Relaxed structures: Pa-3 PtP2(100) on F-43m BN(100)

2 cells of PtP2(100) on 10 of BN(100), with [01-1] along [02-1]; the film is strained by −0.1% and −0.1% in the plane and +0.1% along its normal. The learned potential PET-MAD placed the film on the substrate, for up to three pairs of terminations. DFT then relaxed up to 6 Å on each side of the interface, with the rest of the substrate held and the rest of the film rigid, and the same atoms of each slab alone.

The interface (80 B, 80 N, 64 P and 32 Pt atoms), relaxed in r2SCAN+rVV10:
256
Lattice="-2.5531 7.6592 0 -7.6592 -2.5531 0 0 0 50.4" pbc="T T F"
B -5.109 0.002 6.996
B -0.003 0.002 6.996
B -7.662 2.555 6.996
B -2.556 2.555 6.996
B -5.109 5.108 6.996
N -7.661 -1.284 7.38
N -5.107 -1.267 7.377
N -7.66 1.286 7.377
N -5.107 1.27 7.38
N -2.554 1.286 7.377
N -7.661 3.823 7.38
N -5.107 3.839 7.377
N -2.554 3.823 7.38
N -5.107 6.376 7.38
N -2.554 6.392 7.377
B -6.383 -1.276 8.284
B -3.828 -1.276 8.284
B -6.382 1.277 8.284
B -3.83 1.277 8.284
B -1.276 1.277 8.284
B -8.935 3.831 8.284
B -6.383 3.83 8.284
B -3.828 3.83 8.284
B -1.277 3.83 8.284
B -3.83 6.383 8.284
N -6.395 0 9.191
N -3.817 0 9.191
N -1.289 0 9.191
N -8.948 2.553 9.191
N -6.37 2.553 9.191
N -3.842 2.553 9.191
N -1.264 2.553 9.191
N -8.923 5.106 9.191
N -6.395 5.106 9.191
N -3.817 5.106 9.191
B -7.658 0.001 10.098
B -5.106 0 10.098
B -2.552 0.001 10.098
B 0 0 10.098
B -7.659 2.553 10.098
B -5.105 2.554 10.098
B -2.553 2.553 10.098
B -7.658 5.107 10.098
B -5.106 5.106 10.098
B -2.552 5.107 10.098
N -7.659 -1.276 10.988
N -5.106 -1.276 10.988
N -7.659 1.276 10.988
N -5.106 1.277 10.988
N -2.553 1.276 10.988
N -7.659 3.83 10.988
N -5.106 3.83 10.988
N -2.553 3.83 10.988
N -5.106 6.383 10.988
N -2.553 6.383 10.988
B -6.383 -1.276 11.89
B -3.83 -1.276 11.89
B -6.383 1.276 11.89
B -3.83 1.276 11.89
B -1.276 1.277 11.89
B -8.936 3.83 11.89
B -6.383 3.83 11.89
B -3.83 3.83 11.89
B -1.276 3.83 11.89
B -3.83 6.383 11.89
N -6.383 0 12.793
N -3.83 0 12.793
N -1.276 0 12.793
N -8.936 2.553 12.793
N -6.383 2.553 12.793
N -3.83 2.553 12.793
N -1.276 2.553 12.793
N -8.936 5.106 12.793
N -6.383 5.106 12.793
N -3.83 5.106 12.793
B -7.659 0 13.696
B -5.106 0 13.696
B -2.553 0 13.696
B 0 0 13.696
B -7.659 2.553 13.696
B -5.106 2.553 13.696
B -2.553 2.553 13.696
B -7.659 5.106 13.696
B -5.106 5.106 13.696
B -2.553 5.106 13.696
N -7.659 -1.276 14.598
N -5.106 -1.276 14.598
N -7.659 1.276 14.598
N -5.106 1.277 14.598
N -2.553 1.276 14.598
N -7.659 3.83 14.598
N -5.106 3.83 14.598
N -2.553 3.83 14.598
N -5.106 6.383 14.598
N -2.553 6.383 14.598
B -6.383 -1.276 15.501
B -3.83 -1.276 15.501
B -6.383 1.276 15.501
B -3.83 1.276 15.501
B -1.276 1.277 15.501
B -8.936 3.83 15.501
B -6.383 3.83 15.501
B -3.83 3.83 15.501
B -1.276 3.83 15.501
B -3.83 6.383 15.501
N -6.383 0 16.404
N -3.83 0 16.404
N -1.276 0 16.404
N -8.936 2.553 16.404
N -6.383 2.553 16.404
N -3.83 2.553 16.404
N -1.276 2.553 16.404
N -8.936 5.106 16.404
N -6.383 5.106 16.404
N -3.83 5.106 16.404
B -7.662 0.004 17.302
B -5.109 0.001 17.296
B -2.54 -0.001 17.317
B -7.665 2.559 17.299
B -5.108 2.559 17.3
B -2.544 2.554 17.307
B -7.668 5.106 17.308
B -5.101 5.106 17.304
B -2.554 5.1 17.32
B -2.556 7.65 17.316
N -7.669 -1.306 18.229
N -5.118 -1.272 18.204
N -7.66 1.286 18.176
N -5.109 1.269 18.168
N -2.531 1.282 18.226
N -7.678 3.831 18.202
N -2.545 3.809 18.205
N -5.109 3.852 18.187
N -5.085 6.379 18.223
N -2.558 6.398 18.237
B -3.815 -1.271 19.114
B -6.389 -1.238 19.114
B -8.896 1.259 19.12
B -6.39 1.288 19.084
B -3.847 1.281 19.095
B -8.927 3.802 19.146
B -3.848 3.807 19.122
B -6.403 3.855 19.109
B -1.276 1.322 19.16
B -3.838 6.323 19.171
N -3.776 0.014 19.91
N -6.342 2.572 19.923
N -6.436 0.034 19.955
N -8.955 2.535 19.987
N -3.919 2.544 19.961
N -1.177 2.56 20.014
N -6.442 5.113 19.977
N -3.751 5.077 20.011
N -8.927 5.062 20.116
N -1.351 -0.054 20.254
B -5.16 2.462 20.688
B -2.518 4.858 20.692
B -7.604 5.362 20.698
B -7.607 -0.07 20.782
B -2.732 0.114 20.844
P -2.586 7.423 21.563
P -5.077 -1.21 22.297
P -2.581 4.006 22.406
P -5.099 2.061 22.512
Pt -7.35 -0.757 22.757
Pt -3.457 0.419 22.849
Pt -8.603 3.013 22.916
Pt -4.779 4.334 23.031
P -4.259 6.626 23.278
P -1.933 2.15 23.355
P -6.936 1.451 23.491
P -7.071 4.737 23.487
P -7.048 -1.679 25.023
P -4.355 0.143 25.097
P -4.519 3.417 25.142
P -1.793 5.265 25.058
Pt -3.475 6.835 25.639
Pt -6.079 1.704 25.726
Pt -2.228 2.985 25.662
Pt -7.35 5.544 25.727
P -7.62 -0.027 26.317
P -2.652 0.714 26.311
P -7.769 3.279 26.327
P -5.064 5.151 26.32
P -5.063 -1.278 27.92
P -5.218 1.991 27.918
P -2.51 3.828 27.92
P -2.665 7.098 27.918
Pt -7.336 -0.843 28.549
Pt -4.783 4.263 28.549
Pt -3.506 0.435 28.55
Pt -8.612 2.988 28.55
P -6.899 1.43 29.179
P -1.948 2.146 29.179
P -7.055 4.699 29.179
P -4.346 6.536 29.179
P -7.055 -1.683 30.78
P -4.347 0.156 30.78
P -4.502 3.423 30.78
P -1.794 5.262 30.78
Pt -6.06 1.711 31.41
Pt -2.231 2.988 31.409
Pt -7.337 5.541 31.409
Pt -3.507 6.817 31.41
P -7.618 0 32.039
P -2.665 0.716 32.04
P -7.772 3.269 32.04
P -5.065 5.106 32.039
P -5.063 -1.278 33.642
P -5.218 1.991 33.64
P -2.51 3.828 33.642
P -2.665 7.098 33.64
Pt -7.336 -0.843 34.271
Pt -3.506 0.435 34.272
Pt -8.612 2.988 34.272
Pt -4.783 4.263 34.271
P -6.899 1.43 34.901
P -1.948 2.146 34.901
P -7.055 4.699 34.901
P -4.346 6.536 34.901
P -7.055 -1.683 36.501
P -4.347 0.156 36.502
P -4.502 3.423 36.501
P -1.794 5.262 36.502
Pt -6.06 1.711 37.132
Pt -2.231 2.988 37.131
Pt -7.337 5.541 37.131
Pt -3.507 6.817 37.132
P -7.618 0 37.761
P -2.665 0.716 37.762
P -7.772 3.269 37.762
P -5.065 5.106 37.761
P -5.072 -1.264 39.363
P -5.207 1.995 39.365
P -2.519 3.842 39.363
P -2.654 7.101 39.365
Pt -7.339 -0.848 39.972
Pt -3.516 0.432 39.971
Pt -8.622 2.985 39.971
Pt -4.786 4.258 39.972
P -6.916 1.423 40.583
P -1.953 2.133 40.583
P -7.059 4.686 40.583
P -4.363 6.529 40.583
P -7.049 -1.678 42.304
P -4.354 0.165 42.305
P -4.495 3.428 42.304
P -1.801 5.271 42.305
Pt -6.102 1.731 42.731
Pt -2.195 2.969 42.731
Pt -7.301 5.522 42.731
Pt -3.549 6.837 42.731
P -7.635 0.112 43.411
P -2.567 0.775 43.405
P -7.673 3.328 43.405
P -5.082 5.219 43.411

The strained slab of Pa-3 PtP2(100) alone (64 P and 32 Pt atoms), relaxed in r2SCAN+rVV10:
96
Lattice="-2.5531 7.6592 0 -7.6592 -2.5531 0 0 0 34.56" pbc="T T F"
P -5.025 -1.059 6.703
P -5.077 2.158 6.704
P -2.472 4.047 6.703
P -2.524 7.264 6.704
Pt -7.263 -0.772 7.419
Pt -3.505 0.541 7.419
Pt -8.611 3.094 7.419
Pt -4.71 4.334 7.418
P -6.852 1.533 7.832
P -1.907 2.252 7.833
P -7.014 4.805 7.833
P -4.3 6.639 7.832
P -7.058 -1.676 9.508
P -4.351 0.162 9.508
P -4.505 3.43 9.508
P -1.798 5.268 9.508
Pt -6.064 1.731 10.126
Pt -2.222 3.001 10.126
Pt -7.328 5.554 10.126
Pt -3.511 6.837 10.126
P -7.62 0.024 10.753
P -2.654 0.732 10.753
P -7.76 3.285 10.753
P -5.066 5.13 10.753
P -5.066 -1.27 12.361
P -5.221 1.999 12.359
P -2.513 3.836 12.361
P -2.668 7.105 12.359
Pt -7.339 -0.835 12.99
Pt -3.509 0.442 12.99
Pt -8.615 2.996 12.99
Pt -4.786 4.271 12.99
P -6.902 1.438 13.619
P -1.952 2.154 13.62
P -7.058 4.707 13.62
P -4.349 6.544 13.619
P -7.059 -1.675 15.22
P -4.35 0.163 15.22
P -4.505 3.431 15.22
P -1.797 5.27 15.22
Pt -2.234 2.996 15.85
Pt -7.34 5.549 15.85
Pt -6.063 1.719 15.85
Pt -3.51 6.825 15.85
P -7.622 0.007 16.479
P -2.669 0.723 16.481
P -7.775 3.276 16.481
P -5.068 5.114 16.479
P -5.066 -1.27 18.082
P -5.221 1.999 18.08
P -2.513 3.836 18.082
P -2.668 7.105 18.08
Pt -7.339 -0.835 18.711
Pt -3.509 0.442 18.712
Pt -8.615 2.996 18.712
Pt -4.786 4.271 18.711
P -6.902 1.438 19.341
P -1.952 2.154 19.341
P -7.058 4.707 19.341
P -4.349 6.544 19.341
P -7.059 -1.675 20.942
P -4.35 0.163 20.942
P -4.505 3.431 20.942
P -1.797 5.27 20.942
Pt -6.063 1.719 21.572
Pt -2.234 2.996 21.571
Pt -7.34 5.549 21.571
Pt -3.51 6.825 21.572
P -7.622 0.007 22.201
P -2.669 0.723 22.202
P -7.775 3.276 22.202
P -5.068 5.114 22.201
P -5.076 -1.256 23.804
P -5.21 2.003 23.805
P -2.523 3.85 23.804
P -2.657 7.109 23.805
Pt -7.342 -0.841 24.413
Pt -3.519 0.44 24.412
Pt -8.625 2.993 24.412
Pt -4.789 4.266 24.413
P -6.919 1.431 25.024
P -1.957 2.141 25.023
P -7.063 4.694 25.023
P -4.366 6.537 25.024
P -7.052 -1.67 26.744
P -4.357 0.173 26.745
P -4.499 3.436 26.744
P -1.804 5.279 26.745
Pt -6.105 1.739 27.172
Pt -2.198 2.977 27.172
Pt -7.304 5.53 27.172
Pt -3.552 6.845 27.172
P -2.57 0.783 27.845
P -7.676 3.336 27.845
P -7.638 0.12 27.852
P -5.085 5.226 27.852

The interface (80 B, 80 N, 64 P and 32 Pt atoms), relaxed in r2SCAN+rVV10:
256
Lattice="-2.5531 7.6592 0 -7.6592 -2.5531 0 0 0 50.4" pbc="T T F"
N -5.109 -1.272 6.777
N -7.662 1.281 6.777
N -2.555 1.281 6.777
N -5.109 3.834 6.777
N -2.556 6.387 6.777
B -6.102 -1.276 7.731
B -4.116 -1.275 7.731
B -8.655 1.277 7.731
B -6.669 1.278 7.731
B -3.549 1.277 7.731
B -1.563 1.278 7.731
B -9.222 3.831 7.731
B -6.102 3.83 7.731
B -4.116 3.831 7.731
B -3.549 6.383 7.731
N -6.384 0 8.556
N -3.83 0 8.556
N -1.278 0 8.556
N -8.937 2.553 8.556
N -6.383 2.553 8.556
N -3.831 2.553 8.556
N -1.277 2.553 8.556
N -8.936 5.106 8.556
N -6.384 5.106 8.556
N -3.83 5.106 8.556
B -7.659 -2.532 9.48
B -7.659 -0.02 9.481
B -5.106 0.021 9.48
B -2.553 -0.02 9.481
B -5.106 2.533 9.481
B -7.659 2.574 9.48
B -2.553 2.574 9.48
B -7.659 5.086 9.481
B -5.106 5.127 9.48
B -2.553 5.086 9.481
N -7.66 -1.277 10.371
N -5.107 -1.276 10.361
N -7.66 1.277 10.361
N -5.107 1.276 10.371
N -2.554 1.277 10.361
N -7.66 3.829 10.371
N -5.107 3.83 10.361
N -2.554 3.829 10.371
N -5.107 6.383 10.371
N -2.554 6.383 10.361
B -6.383 -1.276 11.27
B -3.83 -1.276 11.27
B -6.383 1.276 11.27
B -3.83 1.276 11.27
B -1.276 1.277 11.27
B -8.936 3.83 11.27
B -6.383 3.83 11.27
B -3.83 3.83 11.27
B -1.276 3.83 11.27
B -3.83 6.383 11.27
N -6.383 0 12.173
N -3.83 0 12.173
N -1.276 0 12.173
N -8.936 2.553 12.173
N -6.383 2.553 12.173
N -3.83 2.553 12.173
N -1.276 2.553 12.173
N -8.936 5.106 12.173
N -6.383 5.106 12.173
N -3.83 5.106 12.173
B -7.659 0 13.075
B -5.106 0 13.075
B -2.553 0 13.075
B 0 0 13.075
B -7.659 2.553 13.075
B -5.106 2.553 13.075
B -2.553 2.553 13.075
B -7.659 5.106 13.075
B -5.106 5.106 13.075
B -2.553 5.106 13.075
N -7.659 -1.276 13.978
N -5.106 -1.276 13.978
N -7.659 1.276 13.978
N -5.106 1.277 13.978
N -2.553 1.276 13.978
N -7.659 3.83 13.978
N -5.106 3.83 13.978
N -2.553 3.83 13.978
N -5.106 6.383 13.978
N -2.553 6.383 13.978
B -6.383 -1.276 14.881
B -3.83 -1.276 14.881
B -6.383 1.276 14.881
B -3.83 1.276 14.881
B -1.276 1.277 14.881
B -8.936 3.83 14.881
B -6.383 3.83 14.881
B -3.83 3.83 14.881
B -1.276 3.83 14.881
B -3.83 6.383 14.881
N -6.383 0 15.783
N -3.83 0 15.783
N -1.276 0 15.783
N -8.936 2.553 15.783
N -6.383 2.553 15.783
N -3.83 2.553 15.783
N -1.276 2.553 15.783
N -8.936 5.106 15.783
N -6.383 5.106 15.783
N -3.83 5.106 15.783
B -7.659 0 16.686
B -5.106 0 16.686
B -2.553 0 16.686
B 0 0 16.686
B -7.659 2.553 16.686
B -5.106 2.553 16.686
B -2.553 2.553 16.686
B -7.659 5.106 16.686
B -5.106 5.106 16.686
B -2.553 5.106 16.686
N -5.085 1.283 17.549
N -7.658 -1.29 17.606
N -5.1 -1.289 17.595
N -7.667 1.275 17.558
N -2.548 1.275 17.595
N -7.665 3.831 17.585
N -5.103 3.838 17.585
N -2.574 3.833 17.574
N -5.102 6.384 17.62
N -2.561 6.394 17.609
B -6.366 1.275 18.399
B -6.373 -1.281 18.506
B -3.812 1.286 18.468
B -1.276 1.284 18.539
B -8.954 3.809 18.5
B -6.372 3.802 18.468
B -3.845 3.848 18.501
B -1.307 3.819 18.451
B -6.39 6.359 18.509
B -3.816 6.405 18.558
N -6.361 0.032 19.294
N -8.949 2.532 19.349
N -6.367 2.529 19.304
N -3.851 0.016 19.398
N -3.836 2.573 19.413
N -1.302 2.574 19.367
N -6.375 5.061 19.429
N -1.283 0.038 19.515
N -8.921 5.105 19.482
N -3.817 5.129 19.46
B -5.151 0.267 20.146
B -7.629 4.708 20.13
B -7.633 0.31 20.216
B -7.645 2.253 20.242
B -5.147 2.332 20.153
B -2.507 4.89 20.215
B -2.617 -0.153 20.304
B -2.536 2.701 20.311
B -7.642 -2.337 20.5
B -5.065 5.192 20.458
N -7.522 -0.932 21.07
N -5.237 1.277 21.092
N -7.573 3.592 21.06
N -2.482 3.86 21.179
N -5.285 6.43 21.199
P -4.78 4.177 22.303
P -2.822 1.563 22.409
P -7.95 4.098 22.583
P -7.406 -0.885 22.683
Pt -2.514 7.078 23.05
Pt -5.053 1.926 23.099
Pt -6.363 5.79 23.086
Pt -1.372 3.267 23.198
P -2.239 -0.16 23.628
P -3.086 4.843 23.587
P -5.517 -0.308 23.677
P -7.38 2.358 23.725
P -4.313 2.281 25.261
P -1.038 2.436 25.316
P -9.414 4.801 25.298
P -6.162 4.982 25.262
Pt -6.426 -0.565 25.904
Pt -2.59 0.735 25.877
Pt -7.698 3.269 25.921
Pt -3.907 4.556 25.864
P -4.154 -0.979 26.519
P -5.992 1.708 26.532
P -1.627 4.138 26.534
P -3.454 6.819 26.526
P -7.28 -0.833 28.124
P -2.889 1.565 28.126
P -7.995 4.118 28.126
P -4.727 4.273 28.124
Pt -5.163 2.001 28.755
Pt -1.332 3.276 28.755
Pt -6.438 5.829 28.755
Pt -2.61 7.107 28.755
P -5.598 -0.273 29.384
P -2.329 -0.118 29.384
P -7.435 2.435 29.384
P -3.045 4.833 29.384
P -4.322 2.282 30.985
P -1.053 2.436 30.985
P -9.428 4.835 30.985
P -6.159 4.989 30.985
Pt -6.438 -0.552 31.615
Pt -2.608 0.725 31.614
Pt -7.714 3.278 31.614
Pt -3.885 4.554 31.615
P -4.165 -0.986 32.244
P -6.003 1.721 32.246
P -1.612 4.12 32.244
P -3.45 6.827 32.246
P -7.28 -0.833 33.845
P -2.889 1.565 33.847
P -7.995 4.118 33.847
P -4.727 4.273 33.845
Pt -5.163 2.001 34.477
Pt -1.332 3.276 34.476
Pt -6.438 5.829 34.476
Pt -2.61 7.107 34.477
P -5.598 -0.273 35.106
P -2.329 -0.118 35.106
P -7.435 2.435 35.106
P -3.045 4.833 35.106
P -4.322 2.282 36.707
P -1.053 2.436 36.707
P -9.428 4.835 36.707
P -6.159 4.989 36.707
Pt -6.438 -0.552 37.337
Pt -2.608 0.725 37.336
Pt -7.714 3.278 37.336
Pt -3.885 4.554 37.337
P -4.165 -0.986 37.966
P -6.003 1.721 37.967
P -1.612 4.12 37.966
P -3.45 6.827 37.967
P -7.291 -0.837 39.57
P -2.89 1.582 39.569
P -7.996 4.135 39.569
P -4.738 4.27 39.57
Pt -5.153 2.005 40.177
Pt -1.326 3.274 40.178
Pt -6.432 5.827 40.178
Pt -2.6 7.111 40.177
P -5.581 -0.269 40.789
P -2.318 -0.125 40.788
P -7.424 2.428 40.788
P -3.028 4.838 40.789
P -4.322 2.294 42.51
P -1.061 2.436 42.509
P -9.428 4.847 42.51
P -6.167 4.989 42.509
Pt -6.416 -0.511 42.936
Pt -2.626 0.689 42.937
Pt -7.732 3.242 42.937
Pt -3.863 4.596 42.936
P -4.219 -0.886 43.617
P -6.118 1.71 43.61
P -1.666 4.22 43.617
P -3.565 6.816 43.61
